Relaxed surfaces of OsZr2Pd2Cd2 (I4/mmm)

Miller indices refer to the conventional cell with roughly a = 3.3 Å, c = 23.6 Å. A slab's termination, or an adsorbate's site, needn't be the most stable one. Unless it was free, the lattice is the bulk crystal's, which may come from another functional.

A (001) slab (2 Cd, 1 Os, 2 Pd and 2 Zr atoms), relaxed in r2SCAN:
7
Lattice="3.2999 0 0 0 3.2999 0 0 0 24.7464" pbc="T T F"
Cd 0 0 7.513
Pd 1.65 1.65 9.099
Zr 0 0 10.752
Os 1.65 1.65 12.373
Zr 0 0 13.994
Pd 1.65 1.65 15.648
Cd 0 0 17.233
